Relaxed structures from a DFT study of O on C's site next to O on C's site in SiC (P63mc); 4H polytype, on the hexagonal site of C and the hexagonal site of C

They can include metastable forms, forms that only their symmetry keeps from distorting, and reference structures, such as a clean host or a free molecule. Many lattices were held, and may come from another functional. Learned potentials proposed many of the starting structures, and made any amorphous part.

A supercell with the defect (78 C, 2 O and 80 Si atoms, charge -1, net moment 1 μB), relaxed in HSE06:
160
Lattice="-6.1558 10.6622 0 7.6948 -2.6655 -10.0772 -12.3116 -5.3311 0" pbc="T T T"
Si -4.624 -2.637 -10.07
Si -9.032 0.034 -10.045
Si -6.696 -0.154 -9.859
C -6.154 -5.332 -8.185
C -3.075 -5.331 -8.191
C -7.706 -2.673 -8.179
C -4.617 -2.667 -8.184
C -1.544 -2.659 -8.197
C 1.542 -2.666 -8.188
C 4.62 -2.668 -8.188
C -3.1 0.015 -8.236
C 0.004 0.001 -8.191
C 3.08 -0.002 -8.188
C -4.638 2.626 -8.22
C -10.767 2.664 -8.187
C -7.689 2.656 -8.181
C -1.542 2.665 -8.191
C 1.532 2.666 -8.187
C -6.159 5.336 -8.201
C -3.083 5.325 -8.191
C -0.004 5.331 -8.188
C -6.186 -0.054 -8.061
C -9.267 -0.015 -8.119
Si -4.613 -6.224 -7.564
Si -6.164 -3.555 -7.556
Si -3.079 -3.559 -7.561
Si -0.004 -3.557 -7.568
Si -1.542 -0.884 -7.574
Si 1.542 -0.89 -7.557
Si 4.618 -0.892 -7.556
Si -9.23 1.762 -7.563
Si -3.088 1.783 -7.575
Si -0.001 1.779 -7.56
Si 3.068 1.775 -7.555
Si -7.692 4.427 -7.572
Si -4.627 4.427 -7.585
Si -1.541 4.444 -7.563
Si -3.073 7.104 -7.556
Si 0.005 7.106 -7.559
Si -7.741 -0.907 -7.49
Si -4.629 -0.898 -7.55
Si -6.175 1.751 -7.543
Si 1.527 4.444 -7.544
C -7.697 -6.217 -5.659
C -9.244 -3.554 -5.662
C -6.159 -3.553 -5.654
C -3.079 -3.555 -5.665
C -4.607 -0.894 -5.652
C -1.545 -0.885 -5.677
C 1.535 -0.889 -5.669
C -12.314 1.777 -5.659
C -9.229 1.776 -5.658
C -3.082 1.774 -5.674
C -0.005 1.775 -5.664
C -10.774 4.444 -5.662
C -7.699 4.442 -5.668
C -4.62 4.436 -5.68
C -1.545 4.442 -5.665
C -6.165 7.104 -5.685
C -3.071 7.111 -5.656
C -10.792 -0.891 -5.642
C -7.713 -0.901 -5.613
C -6.155 1.774 -5.649
Si -10.763 2.661 -5.058
Si -6.16 5.331 -5.052
Si -4.625 7.994 -5.054
Si -6.159 -5.332 -5.039
Si -7.705 -2.669 -5.027
Si -4.614 -2.668 -5.032
Si -1.537 -2.665 -5.046
Si -9.246 0 -5.031
Si -6.157 -0.005 -5.035
Si -3.077 0.001 -5.036
Si 0 0 -5.042
Si 3.072 -0.002 -5.03
Si -13.846 2.679 -5.012
Si -7.691 2.666 -5.043
Si -4.618 2.665 -5.041
Si -1.541 2.666 -5.043
Si 1.532 2.667 -5.033
Si -9.232 5.331 -5.042
Si -3.081 5.333 -5.041
Si -0.009 5.333 -5.033
C -9.238 -5.321 -3.16
C -7.695 -2.657 -3.153
C 0.003 -0.001 -3.155
C -10.744 2.66 -3.167
C -7.678 2.666 -3.152
C -4.605 2.67 -3.151
C -1.536 2.667 -3.15
C -6.155 5.329 -3.162
C -7.692 8 -3.155
C -4.645 7.981 -3.203
C -10.776 -2.658 -3.147
C -4.615 -2.668 -3.142
C -12.322 0.01 -3.139
C -9.234 0.007 -3.143
C -6.147 0.003 -3.145
C -3.071 0.002 -3.147
C -13.825 2.695 -3.1
C -12.315 5.332 -3.133
C -9.233 5.334 -3.148
C -3.074 5.343 -3.15
Si -12.253 3.557 -2.586
Si -10.769 -4.438 -2.513
Si -7.717 -4.423 -2.519
Si -12.311 -1.769 -2.516
Si -9.235 -1.771 -2.521
Si -6.152 -1.773 -2.517
Si -3.069 -1.779 -2.517
Si -13.855 0.916 -2.498
Si -10.772 0.888 -2.532
Si -7.686 0.891 -2.521
Si -4.606 0.893 -2.518
Si -1.527 0.887 -2.515
Si -15.456 3.547 -2.47
Si -9.202 3.559 -2.529
Si -6.141 3.56 -2.522
Si -3.068 3.565 -2.518
Si -10.772 6.221 -2.502
Si -7.687 6.225 -2.524
Si -4.621 6.233 -2.518
Si -6.138 8.879 -2.512
O -11.821 3.655 -0.856
C -13.878 6.337 -0.657
C -10.763 -4.424 -0.631
C -12.309 -1.756 -0.618
C -6.138 -1.755 -0.624
C -9.242 -1.74 -0.628
C -13.847 0.917 -0.615
C -10.777 0.922 -0.636
C -7.681 0.896 -0.623
C -4.6 0.894 -0.622
C -1.521 0.883 -0.619
C -9.158 3.559 -0.629
C -6.126 3.56 -0.625
C -3.061 3.553 -0.621
C -10.82 6.185 -0.611
C -7.695 6.224 -0.627
C -4.627 6.218 -0.635
C -9.218 8.873 -0.621
C -6.088 8.874 -0.623
O -13.938 4.061 -0.191
Si -13.839 -2.667 0
Si -10.763 -2.665 -0.006
Si -7.697 -2.617 -0.013
Si -9.23 0.018 -0.007
Si -6.138 0.007 -0.002
Si -3.063 -0.007 -0.003
Si -10.653 2.665 -0.034
Si -7.645 2.67 -0.002
Si -4.597 2.669 -0.001
Si -18.429 5.315 -0.008
Si -15.357 5.254 -0.026
Si -12.463 5.275 -0.033
Si -9.24 5.342 -0.005
Si -6.148 5.347 -0.005
Si -3.102 5.332 -0.003
Si -10.776 7.978 -0.005
Si -7.647 8.001 -0.006
